Relaxed structures from a DFT study of the aqueous cleavage of the Si-O bond of SiH2(OH)-OSiH3 (a cluster model of hydrogen silsesquioxane) by acid hydrolysis with H3O⁺; 3 further explicit waters

They can include metastable forms and fragments. Learned potentials proposed many of the starting structures.

The reactants' complex (15 H, 6 O and 2 Si atoms, charge +1, singlet), relaxed in B3LYP-D4 in a continuum of water:
23
pbc="F F F"
O 0.779 0.948 1.379
Si 1.847 1.555 0.266
O 1.436 1.067 -1.24
Si 0.243 0.663 -2.304
O 1.526 -2.732 -0.473
O 0.089 -1.585 1.324
O -2.231 -0.996 0.475
O -1.8 1.672 1.07
H -0.155 1.295 1.347
H 1.827 3.032 0.315
H 3.164 0.989 0.606
H 0.657 1.11 -3.654
H 0.055 -0.806 -2.3
H -1.026 1.327 -1.919
H 1.127 -2.656 -1.355
H 0.636 -2.062 0.6
H 1.639 -3.685 -0.326
H -0.877 -1.441 0.976
H 0.459 -0.649 1.413
H -2.965 -1.373 0.985
H -2.231 -0.03 0.677
H -1.93 2.279 0.322
H -2.269 2.08 1.816

The products' complex (15 H, 6 O and 2 Si atoms, charge +1, singlet), relaxed in B3LYP-D4 in a continuum of water:
23
pbc="F F F"
O 1.374 0.243 1.731
Si -0.035 -0.407 2.326
O -1.051 1.322 -0.877
Si -0.641 2.93 -0.705
O 2.421 -0.557 -0.698
O 0.246 -0.65 -1.976
O -1.179 -2.446 -0.685
O -1.224 -0.443 1.179
H 1.47 1.209 1.703
H -0.536 0.444 3.421
H 0.312 -1.782 2.728
H -1.838 3.734 -0.363
H -0.09 3.35 -2.011
H 0.376 3.078 0.367
H -0.283 -1.412 -1.579
H 2.133 -0.317 0.216
H 2.867 -1.415 -0.618
H 1.168 -0.646 -1.484
H -0.236 0.185 -1.662
H -0.73 -3.272 -0.439
H -2.027 -2.715 -1.074
H -1.255 -1.22 0.565
H -1.241 0.787 -0.064

An intermediate (15 H, 6 O and 2 Si atoms, charge +1, singlet), relaxed in B3LYP-D4 in a continuum of water:
23
pbc="F F F"
O -0.095 1.226 0.356
Si 0.227 0.112 -0.845
O 1.457 -0.859 0.293
Si 1.143 -2.296 1.14
O -3.409 0.974 -1.381
O 3.759 0.184 0.379
O -0.969 0.939 -2.015
O -2.763 1.536 1.172
H 0.442 1.154 1.161
H 1.339 0.387 -1.763
H -0.605 -1.101 -0.892
H -0.132 -2.108 1.861
H 2.281 -2.485 2.062
H 1.04 -3.407 0.171
H 2.415 -0.459 0.343
H -3.829 0.105 -1.483
H -3.334 1.13 -0.4
H 4.11 0.238 1.284
H 4.417 -0.328 -0.119
H -0.739 1.821 -2.356
H -1.991 0.94 -1.788
H -2.96 0.86 1.838
H -1.803 1.438 0.983
